Tetragonal AlSb2O4Br from first principles

AlSb2O4Br was modelled from InSb2O4Br (P4/mmm; itself a constructed crystal) by replacing In by Al.

We optimised the atoms and lattice with plane-wave HSE06 in VASP, keeping the symmetry. We then ran evGW0@r2SCAN (VASP) on the result.

Computing times, on virtual CPUs of a shared Intel Xeon server
Method | k-points | One run
HSE06 (VASP) | 4×4×2 | 7 min on 4 CPUs
r2SCAN (VASP) | 7×7×3 | 89 s on 1 CPU
r2SCAN+D4 (VASP) | 7×7×3 | 2.4 min on 1 CPU
TASK (VASP) | 7×7×3 | 54 s on 1 CPU
M11 (VASP) | 4×4×2 | 5.8 min on 4 CPUs
evGW0@r2SCAN (VASP) | 4×4×2 | 12 min on 16 CPUs
HSE06+BSE (VASP) | 8×8×4 | 14 min on 16 CPUs
One run is the wall time to compute the 8-atom cell from scratch, at fixed geometry with those k-points, plus any analysis of its bands, orbitals and charges, which differs between methods. Semilocal runs correct the energies, forces and stresses of HSE06 (VASP) for a coarse k-mesh, and a single run's time leaves them out. The time of a method with +BSE in its name includes its semilocal bands and screening, but not the run whose gap it borrows.

A machine-learned potential finds that this structure, once disturbed, distorts and gains at least 192 meV per atom. The evGW0@r2SCAN gap is rough, as its basis and k-mesh aren't fully converged. Spin-orbit coupling is left out of the properties listed below, though the crystal holds Sb. The formation energy's elemental references include the Br2 molecule. Optical values are for the mean permittivity over polarisations, from direct transitions, broadened by 0.1 eV or more, and lack excitons, local fields and phonons. They have a k-mesh of their own, which can leave them a few per cent off. For evGW0@r2SCAN they come from the transitions of r2SCAN, all moved by the difference between the direct gaps, which can jump by a few tenths of an eV where that gap changes its k-point or its bands. For HSE06 they come from its own bands, often on a coarser mesh. The onset of absorption is not the band gap. In tests on known crystals, it was typically 23% too low in PBEsol and 8% too low in r2SCAN, but 9% too high with the hybrid HSE06. The HSE06 k-mesh is coarse, which can put its gap about 0.05 eV off.

{"space_group": "P4/mmm (No. 123)", "abc_angstrom": [3.58, 3.58, 9], "angles": [90, 90, 90], "sites": [["O", "4i", 0, 0.5, 0.1325], ["Br", "1b", 0, 0, 0.5], ["Al", "1a", 0, 0, 0], ["Sb", "2h", 0.5, 0.5, 0.2571]]}

Band gap (eV): HSE06 gives 2.34, evGW0@r2SCAN gives 2.64
Formation energy (eV/atom): HSE06 gives −1.544
Volume per atom (Å³): HSE06 gives 14.42
Onset of strong absorption (10 per μm), in eV: HSE06 gives 3.93, evGW0@r2SCAN gives 3.96

In HSE06 the gap is indirect; the valence edge is mainly O p, Sb s and Br p; the conduction edge is mainly Sb p. M11 typically makes a semiconductor's gap 4.2 eV too wide. The hybrid M11 in the program VASP disagrees on the band gap, giving 7.24 eV. LDA in the program GPAW disagrees on the band gap, giving 1.20 eV. G0W0@PBE in the program ABINIT has no result, as it failed a test of convergence.

At 0 K, PBEsol in the program VASP finds it unstable, with imaginary vibration at the zone centre (down to 105i cm⁻¹).